Relaxed structures from a DFT study of CoCp2 adsorbed on hydroxylated rutile SnO2(110), with 4.7 terminal OH and 4.7 bridging OH per nm²

They can include metastable forms and reference structures, such as a clean host or a free molecule. Learned potentials proposed many of the starting structures, and made any amorphous part.

A slab (C10CoH34O108Sn48, net moment 1 μB), relaxed in r2SCAN+rVV10 with the first 90 atoms held:
201
Lattice="11.7086 0 0 4.0184 10.9974 0 0 0 36" pbc="T T F"
H 0.828 0.143 5.003
H 3.453 1.976 5.006
H 6.062 3.806 5
H 8.692 5.643 5.003
H 11.317 7.475 5.007
H 13.927 9.304 5.001
O 2.922 1.295 5.444
O 5.537 3.125 5.444
O 8.164 4.962 5.444
O 10.786 6.794 5.445
O 13.402 8.622 5.445
O 4.319 10.459 5.444
H 6.565 1.755 5.693
H 9.187 3.588 5.692
H 11.807 5.422 5.694
H 2.718 7.256 5.695
H 5.341 9.089 5.694
H 7.963 10.921 5.693
O 7.095 1.01 6.107
O 9.716 2.843 6.107
O 12.337 4.676 6.109
O 3.249 6.51 6.108
O 5.871 8.343 6.108
O 8.492 10.176 6.108
O 9.669 0.12 7.24
O 12.29 1.953 7.241
O 3.202 3.786 7.242
O 5.824 5.619 7.24
O 8.445 7.452 7.241
O 11.066 9.284 7.242
Sn 2.659 1.777 7.392
Sn 5.279 3.61 7.392
Sn 7.901 5.443 7.391
Sn 10.522 7.275 7.392
Sn 13.143 9.109 7.392
Sn 4.056 10.942 7.392
Sn 8.5 1.793 7.465
Sn 11.122 3.626 7.466
Sn 2.034 5.459 7.466
Sn 4.655 7.292 7.465
Sn 7.277 9.125 7.465
Sn 9.898 10.958 7.466
O 4.719 1.633 7.638
O 7.339 3.466 7.635
O 9.961 5.299 7.638
O 12.582 7.132 7.638
O 3.494 8.965 7.635
O 6.116 10.798 7.637
O 7.262 0.776 8.745
O 9.883 2.609 8.745
O 12.504 4.442 8.746
O 3.417 6.274 8.745
O 6.038 8.107 8.745
O 8.659 9.94 8.746
O 11.658 0.071 9.449
O 2.571 1.904 9.449
O 5.192 3.738 9.449
O 7.813 5.571 9.449
O 10.434 7.403 9.45
O 13.056 9.236 9.45
Sn 1.314 0.911 10.747
O 5.114 1.058 10.712
Sn 3.936 2.744 10.747
O 7.735 2.891 10.712
Sn 6.556 4.577 10.747
O 10.356 4.724 10.713
Sn 9.178 6.41 10.747
O 12.977 6.557 10.713
Sn 11.799 8.243 10.747
O 3.89 8.39 10.713
Sn 14.42 10.076 10.748
O 6.511 10.223 10.714
Sn 7.173 0.904 10.802
Sn 9.794 2.737 10.802
Sn 12.415 4.57 10.802
Sn 3.328 6.403 10.802
Sn 5.949 8.236 10.802
Sn 8.57 10.069 10.803
O 9.226 0.759 10.857
O 11.847 2.592 10.857
O 2.76 4.425 10.857
O 5.381 6.258 10.858
O 8.002 8.091 10.858
O 10.623 9.924 10.857
O 2.657 1.782 12.054
O 5.278 3.615 12.054
O 7.899 5.448 12.054
O 10.52 7.28 12.055
O 13.141 9.114 12.055
O 4.054 10.947 12.054
O 7.121 0.979 12.859
O 9.743 2.811 12.859
O 12.365 4.642 12.859
O 3.279 6.475 12.86
O 5.899 8.308 12.861
O 8.519 10.142 12.86
Sn 11.694 0.018 14.096
O 9.641 0.166 14.073
Sn 2.606 1.85 14.09
O 12.261 1.998 14.07
Sn 5.229 3.686 14.087
O 3.174 3.831 14.072
Sn 7.853 5.519 14.094
O 5.798 5.665 14.073
Sn 10.472 7.351 14.099
O 8.418 7.498 14.073
Sn 13.092 9.184 14.098
O 11.038 9.33 14.075
Sn 5.844 0.014 14.158
O 4.665 1.7 14.223
Sn 8.466 1.848 14.157
O 7.287 3.534 14.224
Sn 11.087 3.679 14.157
O 9.91 5.365 14.223
Sn 13.707 5.512 14.154
O 12.53 7.198 14.225
Sn 4.622 7.346 14.157
O 3.442 9.029 14.222
Sn 7.241 9.178 14.16
O 6.062 10.862 14.22
O 7.21 0.854 15.474
O 9.828 2.692 15.478
O 12.451 4.524 15.478
O 3.365 6.349 15.477
O 5.983 8.183 15.484
O 8.605 10.017 15.478
O 11.606 0.142 16.176
O 2.509 1.976 16.164
O 5.138 3.821 16.162
O 7.765 5.656 16.177
O 10.381 7.478 16.184
O 13.005 9.309 16.181
O 5.067 1.122 17.307
O 7.684 2.954 17.321
O 10.304 4.795 17.345
O 12.926 6.622 17.34
O 3.836 8.45 17.337
O 6.462 10.29 17.334
Sn 1.272 0.965 17.44
Sn 3.9 2.788 17.404
Sn 6.526 4.626 17.418
Sn 11.76 8.301 17.447
Sn 14.382 10.133 17.447
Sn 7.131 0.974 17.515
Sn 9.749 2.809 17.521
Sn 12.365 4.641 17.518
Sn 3.277 6.474 17.513
Sn 9.139 6.47 17.455
Sn 5.902 8.311 17.527
Sn 8.525 10.142 17.521
O 9.198 0.805 17.714
O 11.822 2.638 17.706
O 2.738 4.459 17.729
O 5.352 6.291 17.745
O 7.973 8.139 17.731
O 10.597 9.971 17.716
O 2.694 1.742 18.812
O 5.308 3.556 18.81
O 7.918 5.398 18.831
O 10.547 7.252 18.838
O 13.166 9.087 18.834
O 4.08 10.92 18.828
H 3.221 0.974 19.184
H 5.843 2.781 19.164
H 8.459 4.644 19.206
H 11.077 6.508 19.232
H 13.699 8.347 19.226
H 4.617 10.175 19.22
O 6.829 1.434 19.501
O 9.479 3.256 19.503
O 12.144 5.068 19.516
O 3.007 6.87 19.52
O 5.606 8.74 19.511
O 8.269 10.633 19.503
H 14.002 6.28 19.808
H 4.926 8.128 19.824
H 6.28 0.72 19.859
H 8.961 2.534 19.887
H 11.54 4.405 19.884
H 7.726 9.944 19.912
H 5.361 5.817 20.04
H 2.866 4 20.067
H 4.378 1.992 21.039
C 2.995 3.746 21.108
H 6.882 3.854 21.077
C 5.576 5.665 21.086
C 3.796 2.688 21.625
C 6.377 4.626 21.638
H 13.529 5.337 22.128
H 4.327 7.233 22.053
C 2.443 4.46 22.209
C 5.024 6.416 22.162
Co 4.468 4.477 22.305
C 3.74 2.748 23.049
C 6.322 4.733 23.059
C 2.905 3.847 23.412
C 5.484 5.843 23.385
H 4.274 2.102 23.73
H 6.793 4.064 23.763
H 2.693 4.179 24.417
H 5.211 6.161 24.38

A slab (C10CoH34O108Sn48, net moment 1 μB), relaxed in r2SCAN+rVV10 with the first 90 atoms held:
201
Lattice="11.7086 0 0 4.0184 10.9974 0 0 0 36" pbc="T T F"
H 0.828 0.143 5.003
H 3.453 1.976 5.006
H 6.062 3.806 5
H 8.692 5.643 5.003
H 11.317 7.475 5.007
H 13.927 9.304 5.001
O 2.922 1.295 5.444
O 5.537 3.125 5.444
O 8.164 4.962 5.444
O 10.786 6.794 5.445
O 13.402 8.622 5.445
O 4.319 10.459 5.444
H 6.565 1.755 5.693
H 9.187 3.588 5.692
H 11.807 5.422 5.694
H 2.718 7.256 5.695
H 5.341 9.089 5.694
H 7.963 10.921 5.693
O 7.095 1.01 6.107
O 9.716 2.843 6.107
O 12.337 4.676 6.109
O 3.249 6.51 6.108
O 5.871 8.343 6.108
O 8.492 10.176 6.108
O 9.669 0.12 7.24
O 12.29 1.953 7.241
O 3.202 3.786 7.242
O 5.824 5.619 7.24
O 8.445 7.452 7.241
O 11.066 9.284 7.242
Sn 2.659 1.777 7.392
Sn 5.279 3.61 7.392
Sn 7.901 5.443 7.391
Sn 10.522 7.275 7.392
Sn 13.143 9.109 7.392
Sn 4.056 10.942 7.392
Sn 8.5 1.793 7.465
Sn 11.122 3.626 7.466
Sn 2.034 5.459 7.466
Sn 4.655 7.292 7.465
Sn 7.277 9.125 7.465
Sn 9.898 10.958 7.466
O 4.719 1.633 7.638
O 7.339 3.466 7.635
O 9.961 5.299 7.638
O 12.582 7.132 7.638
O 3.494 8.965 7.635
O 6.116 10.798 7.637
O 7.262 0.776 8.745
O 9.883 2.609 8.745
O 12.504 4.442 8.746
O 3.417 6.274 8.745
O 6.038 8.107 8.745
O 8.659 9.94 8.746
O 11.658 0.071 9.449
O 2.571 1.904 9.449
O 5.192 3.738 9.449
O 7.813 5.571 9.449
O 10.434 7.403 9.45
O 13.056 9.236 9.45
Sn 1.314 0.911 10.747
O 5.114 1.058 10.712
Sn 3.936 2.744 10.747
O 7.735 2.891 10.712
Sn 6.556 4.577 10.747
O 10.356 4.724 10.713
Sn 9.178 6.41 10.747
O 12.977 6.557 10.713
Sn 11.799 8.243 10.747
O 3.89 8.39 10.713
Sn 14.42 10.076 10.748
O 6.511 10.223 10.714
Sn 7.173 0.904 10.802
Sn 9.794 2.737 10.802
Sn 12.415 4.57 10.802
Sn 3.328 6.403 10.802
Sn 5.949 8.236 10.802
Sn 8.57 10.069 10.803
O 9.226 0.759 10.857
O 11.847 2.592 10.857
O 2.76 4.425 10.857
O 5.381 6.258 10.858
O 8.002 8.091 10.858
O 10.623 9.924 10.857
O 2.657 1.782 12.054
O 5.278 3.615 12.054
O 7.899 5.448 12.054
O 10.52 7.28 12.055
O 13.141 9.114 12.055
O 4.054 10.947 12.054
O 7.122 0.977 12.859
O 9.744 2.808 12.859
O 12.367 4.641 12.86
O 3.279 6.475 12.861
O 5.898 8.309 12.86
O 8.519 10.143 12.86
Sn 11.694 0.016 14.09
O 9.64 0.164 14.071
Sn 2.608 1.852 14.087
O 12.262 1.997 14.072
Sn 5.232 3.686 14.094
O 3.177 3.832 14.073
Sn 7.851 5.518 14.099
O 5.797 5.664 14.073
Sn 10.471 7.35 14.098
O 8.418 7.496 14.076
Sn 13.092 9.182 14.096
O 11.039 9.329 14.074
Sn 5.845 0.014 14.157
O 4.667 1.701 14.224
Sn 8.466 1.846 14.157
O 7.289 3.532 14.222
Sn 11.087 3.679 14.154
O 9.909 5.364 14.225
Sn 13.709 5.513 14.157
O 12.529 7.196 14.223
Sn 4.621 7.344 14.16
O 3.441 9.028 14.22
Sn 7.241 9.178 14.157
O 6.063 10.864 14.223
O 7.208 0.859 15.478
O 9.83 2.69 15.478
O 12.453 4.516 15.477
O 3.362 6.349 15.484
O 5.984 8.183 15.478
O 8.608 10.018 15.474
O 11.597 0.142 16.165
O 2.517 1.987 16.162
O 5.145 3.821 16.177
O 7.761 5.644 16.184
O 10.385 7.475 16.181
O 13.004 9.305 16.176
O 5.064 1.12 17.321
O 7.684 2.96 17.346
O 10.306 4.787 17.341
O 12.924 6.616 17.338
O 3.842 8.455 17.335
O 6.465 10.286 17.307
Sn 1.28 0.954 17.404
Sn 3.906 2.791 17.418
Sn 9.14 6.466 17.447
Sn 11.762 8.298 17.447
Sn 14.379 10.128 17.441
Sn 7.129 0.975 17.522
Sn 9.745 2.807 17.518
Sn 6.519 4.635 17.456
Sn 12.365 4.64 17.514
Sn 3.281 6.477 17.527
Sn 5.905 8.308 17.521
Sn 8.529 10.137 17.515
O 9.202 0.804 17.706
O 11.827 2.625 17.729
O 2.732 4.457 17.745
O 5.353 6.305 17.731
O 7.977 8.137 17.716
O 10.597 9.969 17.715
O 2.688 1.721 18.809
O 5.298 3.564 18.831
O 7.927 5.417 18.838
O 10.546 7.253 18.834
O 13.168 9.085 18.828
O 4.092 10.905 18.811
H 3.223 0.946 19.163
H 5.838 2.81 19.206
H 8.456 4.674 19.233
H 11.078 6.512 19.227
H 13.705 8.34 19.221
H 4.62 10.137 19.183
O 6.858 1.42 19.503
O 9.525 3.233 19.517
O 12.097 5.034 19.52
O 2.986 6.904 19.511
O 5.65 8.799 19.503
O 8.227 10.597 19.501
H 11.384 4.444 19.809
H 2.305 6.292 19.825
H 6.34 0.698 19.886
H 8.921 2.57 19.885
H 5.108 8.11 19.913
H 7.679 9.882 19.859
H 2.744 3.977 20.042
H 11.959 2.159 20.071
H 1.764 0.148 21.033
C 12.091 1.903 21.111
H 4.268 2.008 21.067
C 2.964 3.821 21.087
C 1.184 0.843 21.623
C 3.765 2.779 21.633
H 10.92 3.491 22.139
H 13.428 5.387 22.063
C 11.543 2.613 22.215
C 2.416 4.569 22.168
Co 1.859 2.629 22.306
C 1.133 0.898 23.047
C 3.715 2.882 23.055
C 12.007 1.997 23.416
C 2.879 3.991 23.387
H 1.667 0.251 23.724
H 4.188 2.21 23.755
H 11.798 2.326 24.422
H 2.61 4.306 24.384

A slab (C10CoH34O108Sn48, net moment 1 μB), relaxed in r2SCAN+rVV10 with the first 90 atoms held:
201
Lattice="11.7086 0 0 4.0184 10.9974 0 0 0 36" pbc="T T F"
H 0.828 0.143 5.003
H 3.453 1.976 5.006
H 6.062 3.806 5
H 8.692 5.643 5.003
H 11.317 7.475 5.007
H 13.927 9.304 5.001
O 2.922 1.295 5.444
O 5.537 3.125 5.444
O 8.164 4.962 5.444
O 10.786 6.794 5.445
O 13.402 8.622 5.445
O 4.319 10.459 5.444
H 6.565 1.755 5.693
H 9.187 3.588 5.692
H 11.807 5.422 5.694
H 2.718 7.256 5.695
H 5.341 9.089 5.694
H 7.963 10.921 5.693
O 7.095 1.01 6.107
O 9.716 2.843 6.107
O 12.337 4.676 6.109
O 3.249 6.51 6.108
O 5.871 8.343 6.108
O 8.492 10.176 6.108
O 9.669 0.12 7.24
O 12.29 1.953 7.241
O 3.202 3.786 7.242
O 5.824 5.619 7.24
O 8.445 7.452 7.241
O 11.066 9.284 7.242
Sn 2.659 1.777 7.392
Sn 5.279 3.61 7.392
Sn 7.901 5.443 7.391
Sn 10.522 7.275 7.392
Sn 13.143 9.109 7.392
Sn 4.056 10.942 7.392
Sn 8.5 1.793 7.465
Sn 11.122 3.626 7.466
Sn 2.034 5.459 7.466
Sn 4.655 7.292 7.465
Sn 7.277 9.125 7.465
Sn 9.898 10.958 7.466
O 4.719 1.633 7.638
O 7.339 3.466 7.635
O 9.961 5.299 7.638
O 12.582 7.132 7.638
O 3.494 8.965 7.635
O 6.116 10.798 7.637
O 7.262 0.776 8.745
O 9.883 2.609 8.745
O 12.504 4.442 8.746
O 3.417 6.274 8.745
O 6.038 8.107 8.745
O 8.659 9.94 8.746
O 11.658 0.071 9.449
O 2.571 1.904 9.449
O 5.192 3.738 9.449
O 7.813 5.571 9.449
O 10.434 7.403 9.45
O 13.056 9.236 9.45
Sn 1.314 0.911 10.747
O 5.114 1.058 10.712
Sn 3.936 2.744 10.747
O 7.735 2.891 10.712
Sn 6.556 4.577 10.747
O 10.356 4.724 10.713
Sn 9.178 6.41 10.747
O 12.977 6.557 10.713
Sn 11.799 8.243 10.747
O 3.89 8.39 10.713
Sn 14.42 10.076 10.748
O 6.511 10.223 10.714
Sn 7.173 0.904 10.802
Sn 9.794 2.737 10.802
Sn 12.415 4.57 10.802
Sn 3.328 6.403 10.802
Sn 5.949 8.236 10.802
Sn 8.57 10.069 10.803
O 9.226 0.759 10.857
O 11.847 2.592 10.857
O 2.76 4.425 10.857
O 5.381 6.258 10.858
O 8.002 8.091 10.858
O 10.623 9.924 10.857
O 2.657 1.782 12.054
O 5.278 3.615 12.054
O 7.899 5.448 12.054
O 10.52 7.28 12.055
O 13.141 9.114 12.055
O 4.054 10.947 12.054
O 7.122 0.977 12.859
O 9.744 2.808 12.859
O 12.367 4.641 12.86
O 3.279 6.474 12.861
O 5.898 8.308 12.86
O 8.519 10.142 12.86
Sn 11.694 0.015 14.09
O 9.64 0.163 14.071
Sn 2.609 1.852 14.087
O 12.262 1.996 14.073
Sn 5.232 3.685 14.094
O 3.178 3.831 14.073
Sn 7.851 5.517 14.099
O 5.798 5.664 14.073
Sn 10.471 7.35 14.098
O 8.418 7.496 14.076
Sn 13.092 9.181 14.096
O 11.039 9.329 14.074
Sn 5.846 0.013 14.157
O 4.667 1.7 14.224
Sn 8.467 1.845 14.157
O 7.289 3.531 14.222
Sn 11.087 3.678 14.154
O 9.91 5.363 14.225
Sn 13.71 5.512 14.158
O 12.53 7.195 14.223
Sn 4.621 7.343 14.16
O 3.441 9.028 14.22
Sn 7.241 9.177 14.157
O 6.063 10.864 14.223
O 7.208 0.858 15.478
O 9.831 2.69 15.478
O 12.453 4.514 15.478
O 3.363 6.349 15.485
O 5.984 8.182 15.478
O 8.608 10.017 15.474
O 11.597 0.14 16.164
O 2.518 1.986 16.161
O 5.146 3.82 16.176
O 7.762 5.642 16.184
O 10.385 7.473 16.181
O 13.004 9.303 16.176
O 5.065 1.118 17.321
O 7.685 2.959 17.346
O 10.307 4.786 17.343
O 12.925 6.614 17.338
O 3.842 8.454 17.336
O 6.466 10.284 17.307
Sn 1.28 0.952 17.402
Sn 3.906 2.789 17.417
Sn 9.141 6.464 17.447
Sn 11.763 8.296 17.447
Sn 14.379 10.126 17.441
Sn 7.13 0.974 17.522
Sn 9.746 2.805 17.519
Sn 6.52 4.634 17.456
Sn 12.367 4.638 17.515
Sn 3.282 6.475 17.529
Sn 5.906 8.306 17.521
Sn 8.53 10.135 17.515
O 9.203 0.802 17.706
O 11.828 2.623 17.728
O 2.734 4.455 17.745
O 5.354 6.303 17.732
O 7.978 8.135 17.716
O 10.597 9.967 17.715
O 2.687 1.718 18.807
O 5.299 3.562 18.83
O 7.928 5.416 18.838
O 10.547 7.251 18.834
O 13.169 9.083 18.829
O 4.092 10.903 18.811
H 3.221 0.943 19.16
H 5.839 2.809 19.206
H 8.457 4.672 19.233
H 11.08 6.511 19.228
H 13.705 8.338 19.222
H 4.62 10.134 19.182
O 6.86 1.418 19.503
O 9.527 3.232 19.517
O 12.102 5.03 19.522
O 2.986 6.9 19.513
O 5.65 8.798 19.503
O 8.227 10.596 19.501
H 11.387 4.442 19.81
H 2.305 6.288 19.826
H 6.344 0.695 19.887
H 8.925 2.569 19.886
H 5.109 8.108 19.913
H 7.679 9.882 19.859
H 11.966 2.169 20.073
H 2.766 3.965 20.059
H 1.729 0.122 21.024
H 4.259 1.942 21.028
C 12.094 1.906 21.112
C 2.996 3.785 21.098
C 1.165 0.827 21.618
C 3.781 2.715 21.613
H 13.512 5.36 22.122
C 11.564 2.623 22.22
H 10.96 3.515 22.15
C 2.48 4.524 22.2
Co 1.88 2.595 22.308
C 1.118 0.877 23.042
C 3.752 2.791 23.036
C 12.017 1.992 23.417
C 2.945 3.911 23.402
H 1.639 0.215 23.716
H 4.218 2.095 23.716
H 11.817 2.32 24.425
H 2.696 4.212 24.407

The free adsorbate (C10CoH10, net moment 1 μB), relaxed in r2SCAN+rVV10:
21
C10CoH10
Co 0 0 -0.002
C -1.662 -0.636 1.117
C -0.828 -1.734 0.847
C -0.702 -1.848 -0.582
C -1.53 -0.87 -1.191
C -2.051 -0.064 -0.146
H -1.924 -0.253 2.091
H -0.329 -2.355 1.575
H -0.11 -2.587 -1.1
H -1.647 -0.699 -2.249
H -2.678 0.806 -0.27
C 1.94 0.275 0.737
C 1.928 0.234 -0.704
C 1.166 1.326 -1.181
C 0.6 1.964 -0.041
C 1.138 1.355 1.144
H 2.452 -0.422 1.382
H 2.445 -0.493 -1.312
H 0.96 1.562 -2.213
H -0.077 2.805 -0.06
H 0.908 1.636 2.16
